Relaxed crystal structures

InS (Pnnm), relaxed in HSEsol:
{"group": "Pnnm", "cell": {"a": 4.557, "b": 10.548, "c": 3.916}, "sites": [["In", "4g", 0.1269, 0.119, 0], ["S", "4g", 0.0291, 0.6539, 0]]}

In5S5Cl (P21/m), relaxed in r2SCAN:
{"group": "P2_1/m", "cell": {"a": 8.979, "b": 3.932, "c": 15.253, "beta": 93.8}, "sites": [["In", "2e", 0.0429, 0.25, 0.1445], ["In", "2e", 0.1365, 0.25, 0.5635], ["In", "2e", 0.3665, 0.25, 0.3428], ["In", "2e", 0.6569, 0.25, 0.9457], ["In", "2e", 0.7622, 0.25, 0.2089], ["S", "2e", 0.0344, 0.25, 0.4005], ["S", "2e", 0.1665, 0.25, 1.0008], ["S", "2e", 0.3175, 0.25, 0.6998], ["S", "2e", 0.5348, 0.25, 0.0991], ["S", "2e", 0.791, 0.25, 0.7977], ["Cl", "2e", 0.673, 0.25, 0.4925]]}

Na3InS3 (C2/c), relaxed in r2SCAN:
{"group": "C2/c", "cell": {"a": 15.964, "b": 13.455, "c": 7.376, "beta": 117.6}, "sites": [["Na", "4e", 0, 0.0619, 0.25], ["Na", "4e", 0, 0.7771, 0.25], ["Na", "8f", 0.0913, 0.4184, 0.0433], ["Na", "8f", 0.2034, 0.0667, 0.0896], ["In", "8f", 0.1725, 0.2441, 0.5969], ["S", "8f", 0.1065, 0.3891, 0.6837], ["S", "8f", 0.1161, 0.089, 0.673], ["S", "8f", 0.1491, 0.2363, 0.2355]]}

Na6Ge2S7 (C2/c), relaxed in r2SCAN:
{"group": "C2/c", "cell": {"a": 9.084, "b": 10.458, "c": 15.064, "beta": 105}, "sites": [["Na", "4a", 0, 0, 0], ["Na", "4e", 0, 0.078, 0.25], ["Na", "8f", 0.1156, 0.3541, 0.5743], ["Na", "8f", 0.2287, 0.222, 0.8616], ["Ge", "8f", 0.1569, 0.4183, 0.3612], ["S", "4e", 0, 0.5379, 0.25], ["S", "8f", 0.0519, 0.2423, 0.3947], ["S", "8f", 0.1318, 0.1248, 0.679], ["S", "8f", 0.1969, 0.4372, 0.9727]]}
